Relaxed surfaces of BaAg8 (Cmmm)

Miller indices refer to the conventional cell with roughly a = 4.1 Å, b = 23.3 Å, c = 4.1 Å. A slab's termination, or an adsorbate's site, needn't be the most stable one. Unless it was free, the lattice is the bulk crystal's, which may come from another functional.

A (010) slab (16 Ag and 2 Ba atoms), relaxed in r2SCAN:
18
Lattice="5.718 0 0 0.0033 5.718 0 0 0 27.6933" pbc="T T F"
Ba 0.018 0.018 8.173
Ag 1.458 1.457 10.719
Ag 4.272 1.452 10.714
Ag 1.454 4.271 10.714
Ag 4.27 4.268 10.7
Ag 2.868 2.867 12.839
Ag 5.715 2.866 12.796
Ag 2.869 5.714 12.796
Ag 5.717 5.714 12.773
Ag 1.423 1.422 14.854
Ag 4.294 1.423 14.897
Ag 1.425 4.293 14.897
Ag 4.295 4.293 14.92
Ag 0.021 0.021 16.994
Ag 2.837 0.018 16.98
Ag 0.019 2.837 16.98
Ag 2.833 2.832 16.974
Ba 4.273 4.271 19.521

A (010) slab (8 Ag and 1 Ba atoms), relaxed in r2SCAN with the first 4 atoms held:
9
Lattice="4.0421 0 0 0 4.0444 0 0 0 24.9021" pbc="T T F"
Ag 0 0 12.096
Ag 2.021 2.022 12.105
Ag 2.021 0 14.211
Ag 0 2.022 14.209
Ag 0 0 7.949
Ag 2.021 2.022 7.953
Ag 2.021 0 10.009
Ag 0 2.022 10.01
Ba 0 0 16.941

A (151) slab (40 Ag and 5 Ba atoms), relaxed in r2SCAN:
45
Lattice="5.718 0 0 1.4337 13.8758 0 0 0 26.0286" pbc="T T F"
Ba 2.847 1.75 7.62
Ag 2.866 12.271 7.974
Ag 5.693 12.273 7.978
Ag 1.424 9.776 8.075
Ag 4.28 9.758 8.104
Ag 2.856 7.268 8.188
Ag 5.715 7.286 8.189
Ag 1.418 4.79 8.381
Ag 4.298 4.789 8.38
Ba 5.709 0.071 10.44
Ag 2.843 10.753 10.428
Ag 5.718 10.759 10.423
Ag 1.426 8.228 10.531
Ag 4.286 8.225 10.536
Ag 1.449 3.121 10.696
Ag 4.27 3.126 10.694
Ag 2.856 5.722 10.669
Ag 5.718 5.707 10.677
Ag 2.857 9.255 12.856
Ag 5.717 9.257 12.862
Ag 2.86 4.193 13.048
Ag 5.719 4.19 13.044
Ag 1.429 6.741 12.984
Ag 4.288 6.737 12.98
Ba 4.291 12.403 13.014
Ag 1.431 1.673 13.167
Ag 4.292 1.676 13.172
Ag 2.879 7.804 15.335
Ag 5.7 7.809 15.333
Ag 1.431 5.223 15.352
Ag 4.292 5.208 15.36
Ag 2.862 2.706 15.492
Ag 5.723 2.702 15.498
Ag 1.431 0.171 15.606
Ag 4.305 0.177 15.601
Ba 1.439 10.86 15.589
Ag 2.851 6.141 17.649
Ag 5.73 6.14 17.648
Ag 1.433 3.644 17.84
Ag 4.293 3.662 17.841
Ag 2.868 1.172 17.924
Ag 5.724 1.154 17.954
Ag 2.889 12.534 18.05
Ag 5.716 12.535 18.054
Ba 4.301 9.18 18.409

A (130) slab (24 Ag and 3 Ba atoms), relaxed in r2SCAN:
27
Lattice="4.0421 0 0 0 13.3512 0 0 0 25.7528" pbc="T T F"
Ag 0 9.98 7.934
Ag 2.021 11.713 8.744
Ag 0 7.258 8.816
Ba 0 3.968 8.944
Ag 0 0.037 9.598
Ag 2.021 8.985 9.628
Ag 2.021 1.73 10.141
Ag 2.021 6.198 10.511
Ag 0 10.798 10.635
Ag 0 8.077 11.517
Ag 2.021 12.625 11.591
Ag 0 5.291 12.325
Ag 2.021 9.912 12.454
Ba 0 1.838 12.876
Ag 2.021 7.114 13.298
Ag 0 11.736 13.428
Ag 2.021 4.402 14.162
Ag 0 8.95 14.236
Ag 0 6.229 15.118
Ag 2.021 10.829 15.242
Ag 2.021 1.945 15.612
Ag 2.021 8.042 16.125
Ag 0 3.638 16.154
Ba 0 13.059 16.809
Ag 0 9.768 16.936
Ag 2.021 5.314 17.009
Ag 0 7.046 17.819

A (131) slab (32 Ag and 4 Ba atoms), relaxed in r2SCAN with the first 14 atoms held:
36
Lattice="5.718 0 0 -1.427 12.6429 0 0 0 25.9306" pbc="T T F"
Ba 0 0 10.987
Ag 0.002 9.532 11.385
Ag 2.861 9.531 11.385
Ag 1.43 7.058 12.013
Ag 4.289 7.066 12.016
Ag 2.859 4.607 12.649
Ag 0 4.615 12.652
Ag 1.429 2.141 13.279
Ag 4.288 2.142 13.279
Ba 1.43 11.673 13.677
Ag 0 8.561 14.074
Ag 2.859 8.562 14.075
Ag 1.429 6.096 14.705
Ag 4.288 6.088 14.702
Ba 2.874 1.088 7.86
Ag 1.427 4.142 8.019
Ag 4.303 4.155 8.014
Ag 0.007 10.566 8.747
Ag 2.856 10.56 8.752
Ag 1.43 8.097 9.31
Ag 4.292 8.099 9.292
Ag 0.004 5.667 9.934
Ag 2.861 5.679 9.902
Ag 1.442 3.107 10.612
Ag 4.277 3.113 10.61
Ag 0.001 3.632 15.305
Ag 2.859 3.63 15.3
Ag 4.304 1.101 15.95
Ag 1.422 1.097 15.959
Ag 0.007 7.481 16.734
Ag 2.852 7.483 16.737
Ba 4.289 10.635 16.893
Ag 1.434 5.059 17.409
Ag 4.286 5.075 17.409
Ag 0.001 2.631 17.917
Ag 2.863 2.621 17.889
